Relaxed structures from a DFT study of P on Ge's site next to interstitial H in SiGe (F-43m); an ordered alloy

They can include metastable forms, forms that only their symmetry keeps from distorting, and reference structures, such as a clean host or a free molecule. Many lattices were held, and may come from another functional. Learned potentials proposed many of the starting structures, and made any amorphous part.

A supercell with the defect (31 Ge, 1 H, 1 P and 32 Si atoms), relaxed in r2SCAN:
65
Lattice="-0.0001 0 -11.0936 11.0935 0 0.0001 0 -11.0935 0" pbc="T T T"
Ge 8.32 -8.321 -11.091
Ge 5.619 -5.589 -11.05
Ge 2.723 -2.695 -11.042
Si 1.389 -9.702 -9.713
Si 6.933 -9.716 -9.716
Si 4.19 -6.959 -9.681
Si 9.708 -6.928 -9.712
Si 1.369 -4.143 -9.685
Si 6.948 -4.148 -9.705
Si 4.172 -1.361 -9.707
Si 9.704 -1.387 -9.714
Ge 2.776 -11.089 -8.319
Ge 8.326 -11.091 -8.329
Ge 0.002 -8.316 -8.324
Ge 5.543 -8.349 -8.292
Ge 2.781 -5.547 -8.325
Ge 8.32 -5.549 -8.319
Ge 5.546 -2.771 -8.324
Ge 11.068 -2.79 -8.285
Si 4.154 -9.729 -6.911
Si 9.71 -9.702 -6.938
Si 1.389 -6.928 -6.938
Si 6.933 -6.924 -6.924
Si 4.158 -4.158 -6.938
Si 9.678 -4.166 -6.91
Si 1.395 -1.388 -6.927
Si 6.937 -1.381 -6.944
Ge 0.014 -11.087 -5.553
Ge 2.776 -8.322 -5.551
Ge 11.091 -5.547 -5.552
Ge 8.327 -8.311 -5.55
Ge 5.554 -5.509 -5.53
Ge 2.807 -2.772 -5.525
Ge 8.311 -2.755 -5.535
Ge 5.562 -0.013 -5.534
Si 1.396 -9.714 -4.159
Si 6.938 -9.696 -4.166
Si 4.172 -6.934 -4.186
Si 9.704 -6.926 -4.16
Si 1.378 -4.15 -4.178
Si 9.72 -1.378 -4.169
Si 6.896 -4.072 -4.116
Si 4.251 -1.437 -4.11
Ge 2.723 -5.598 -2.852
Ge 11.068 -8.356 -2.757
Ge 5.546 -8.316 -2.776
Ge 8.307 -5.521 -2.777
Ge 0 -2.774 -2.773
Ge 2.807 -0.022 -2.774
Ge 8.31 -0.012 -2.791
P 5.532 -2.807 -2.74
Si 6.895 -1.431 -1.476
Si 4.158 -9.702 -1.389
Si 9.678 -9.73 -1.38
Si 1.369 -6.955 -1.404
Si 6.948 -6.936 -1.399
Si 9.71 -4.162 -1.384
Si 1.378 -1.369 -1.397
Si 3.772 -4.532 -1.015
H 2.839 -5.398 -0.148
Ge 11.091 -11.088 0.001
Ge 2.781 -8.314 0
Ge 0.009 -5.545 -0.002
Ge 8.307 -2.769 -0.026
Ge 5.554 -0.017 -0.038

A supercell with the defect (31 Ge, 1 H, 1 P and 32 Si atoms), relaxed in HSE06:
65
Lattice="-0.0001 0 -11.0936 11.0935 0 0.0001 0 -11.0935 0" pbc="T T T"
Ge 8.32 -8.321 -11.092
Ge 5.618 -5.589 -11.051
Ge 2.722 -2.695 -11.041
Si 1.389 -9.701 -9.713
Si 6.933 -9.716 -9.718
Si 4.188 -6.956 -9.684
Si 9.708 -6.928 -9.713
Si 1.37 -4.144 -9.686
Si 6.948 -4.146 -9.706
Si 4.173 -1.361 -9.706
Si 9.704 -1.387 -9.715
Ge 2.776 -11.088 -8.319
Ge 8.327 -11.09 -8.33
Ge 0.003 -8.316 -8.324
Ge 5.543 -8.347 -8.294
Ge 2.781 -5.546 -8.326
Ge 8.32 -5.549 -8.319
Ge 5.546 -2.771 -8.324
Ge 11.07 -2.788 -8.285
Si 4.156 -9.727 -6.913
Si 9.71 -9.702 -6.939
Si 1.389 -6.927 -6.939
Si 6.933 -6.923 -6.925
Si 4.158 -4.158 -6.938
Si 9.678 -4.165 -6.911
Si 1.397 -1.387 -6.927
Si 6.938 -1.379 -6.945
Ge 0.014 -11.087 -5.553
Ge 2.776 -8.321 -5.552
Ge 8.327 -8.31 -5.55
Ge 11.091 -5.547 -5.552
Ge 5.554 -5.508 -5.529
Ge 2.809 -2.771 -5.524
Ge 8.311 -2.755 -5.535
Ge 5.563 -0.012 -5.534
Si 1.397 -9.714 -4.16
Si 6.938 -9.695 -4.168
Si 4.173 -6.934 -4.186
Si 9.704 -6.925 -4.16
Si 1.378 -4.148 -4.179
Si 9.72 -1.377 -4.17
Si 6.894 -4.067 -4.116
Si 4.256 -1.438 -4.109
Ge 2.722 -5.599 -2.851
Ge 11.07 -8.355 -2.759
Ge 5.546 -8.317 -2.776
Ge 8.307 -5.52 -2.778
Ge 0 -2.774 -2.773
Ge 2.809 -0.023 -2.775
Ge 8.311 -0.012 -2.792
P 5.531 -2.809 -2.739
Si 6.893 -1.432 -1.48
Si 4.158 -9.702 -1.389
Si 9.678 -9.729 -1.382
Si 1.369 -6.954 -1.404
Si 6.948 -6.935 -1.4
Si 9.71 -4.162 -1.385
Si 1.378 -1.368 -1.398
Si 3.758 -4.545 -1.001
H 2.827 -5.418 -0.129
Ge 11.092 -11.088 0
Ge 2.781 -8.314 0
Ge 0.01 -5.545 -0.002
Ge 8.307 -2.768 -0.027
Ge 5.554 -0.018 -0.039

A supercell with the defect (31 Ge, 1 H, 1 P and 32 Si atoms), relaxed in PBEsol:
65
Lattice="-0.0001 0 -11.0936 11.0935 0 0.0001 0 -11.0935 0" pbc="T T T"
Ge 11.09 -11.086 -11.091
Ge 8.32 -8.321 -11.088
Ge 5.624 -5.583 -11.056
Ge 2.727 -2.686 -11.044
Si 1.39 -9.7 -9.713
Si 6.934 -9.715 -9.714
Si 4.188 -6.949 -9.69
Si 9.71 -6.927 -9.713
Si 1.381 -4.148 -9.696
Si 6.951 -4.145 -9.703
Si 4.176 -1.354 -9.705
Si 9.708 -1.388 -9.711
Ge 2.775 -11.088 -8.318
Ge 8.327 -11.092 -8.328
Ge 0.002 -8.317 -8.323
Ge 5.538 -8.345 -8.295
Ge 8.32 -5.552 -8.319
Ge 2.782 -5.547 -8.327
Ge 5.544 -2.771 -8.324
Ge 11.073 -2.798 -8.286
Si 4.153 -9.731 -6.909
Si 9.709 -9.703 -6.937
Si 1.389 -6.928 -6.94
Si 6.933 -6.926 -6.926
Si 4.157 -4.158 -6.938
Si 9.674 -4.167 -6.908
Si 1.394 -1.389 -6.929
Si 6.936 -1.382 -6.943
Ge 0.014 -11.087 -5.554
Ge 2.775 -8.322 -5.552
Ge 11.09 -5.548 -5.553
Ge 8.327 -8.311 -5.548
Ge 5.558 -5.507 -5.532
Ge 2.808 -2.769 -5.524
Ge 8.307 -2.755 -5.53
Ge 5.562 -0.017 -5.529
Si 1.394 -9.712 -4.158
Si 6.937 -9.696 -4.165
Si 4.176 -6.935 -4.193
Si 9.708 -6.928 -4.159
Si 1.375 -4.147 -4.182
Si 9.721 -1.378 -4.169
Si 6.891 -4.072 -4.109
Si 4.254 -1.446 -4.1
Ge 2.727 -5.596 -2.86
Ge 5.544 -8.316 -2.776
Ge 8.31 -5.524 -2.779
Ge 11.092 -2.775 -2.771
Ge 2.807 -0.022 -2.776
Ge 8.307 -0.017 -2.791
Ge 11.073 -8.354 -2.749
P 5.509 -2.838 -2.71
Si 6.889 -1.439 -1.476
Si 4.157 -9.702 -1.389
Si 9.674 -9.732 -1.38
Si 1.381 -6.945 -1.399
Si 6.95 -6.937 -1.401
Si 9.709 -4.164 -1.383
Si 1.374 -1.365 -1.399
Si 3.788 -4.511 -1.035
H 2.812 -5.397 -0.15
Ge 2.783 -8.312 0.001
Ge 0.013 -5.544 -0.002
Ge 8.31 -2.766 -0.023
Ge 5.557 -0.014 -0.039

A supercell with the defect (31 Ge, 1 H, 1 P and 32 Si atoms), relaxed in RPBE:
65
Lattice="-0.0001 0 -11.0936 11.0935 0 0.0001 0 -11.0935 0" pbc="T T T"
Ge 11.09 -11.087 -11.091
Ge 8.32 -8.321 -11.089
Ge 5.626 -5.583 -11.057
Ge 2.728 -2.684 -11.047
Si 1.39 -9.699 -9.713
Si 6.933 -9.716 -9.715
Si 4.191 -6.951 -9.689
Si 9.71 -6.927 -9.713
Si 1.379 -4.145 -9.695
Si 6.952 -4.145 -9.703
Si 4.176 -1.354 -9.704
Si 9.707 -1.388 -9.712
Ge 2.774 -11.088 -8.318
Ge 8.326 -11.092 -8.328
Ge 0.002 -8.317 -8.324
Ge 5.54 -8.347 -8.293
Ge 8.32 -5.551 -8.319
Ge 2.782 -5.547 -8.328
Ge 5.544 -2.771 -8.324
Ge 11.071 -2.796 -8.285
Si 4.153 -9.732 -6.908
Si 9.709 -9.703 -6.937
Si 1.39 -6.927 -6.941
Si 6.933 -6.925 -6.925
Si 4.157 -4.158 -6.938
Si 9.673 -4.167 -6.906
Si 1.395 -1.389 -6.928
Si 6.936 -1.382 -6.943
Ge 0.013 -11.087 -5.553
Ge 2.774 -8.322 -5.552
Ge 11.091 -5.549 -5.553
Ge 8.327 -8.311 -5.548
Ge 5.557 -5.507 -5.532
Ge 2.809 -2.768 -5.524
Ge 8.305 -2.755 -5.528
Ge 5.562 -0.019 -5.527
Si 1.395 -9.713 -4.158
Si 6.937 -9.697 -4.165
Si 4.176 -6.935 -4.192
Si 9.708 -6.928 -4.159
Si 1.375 -4.146 -4.183
Si 9.72 -1.378 -4.168
Si 6.885 -4.07 -4.104
Si 4.257 -1.451 -4.095
Ge 2.727 -5.593 -2.862
Ge 11.071 -8.356 -2.751
Ge 5.544 -8.316 -2.776
Ge 8.309 -5.522 -2.78
Ge 11.092 -2.775 -2.772
Ge 2.808 -0.022 -2.777
Ge 8.304 -0.019 -2.791
P 5.505 -2.841 -2.707
Si 6.884 -1.443 -1.477
Si 4.156 -9.702 -1.388
Si 9.673 -9.734 -1.38
Si 1.378 -6.946 -1.403
Si 6.952 -6.938 -1.402
Si 9.709 -4.164 -1.383
Si 1.374 -1.364 -1.401
Si 3.79 -4.511 -1.035
H 2.831 -5.39 -0.157
Ge 2.782 -8.311 0
Ge 0.013 -5.544 -0.002
Ge 8.309 -2.766 -0.025
Ge 5.557 -0.015 -0.04
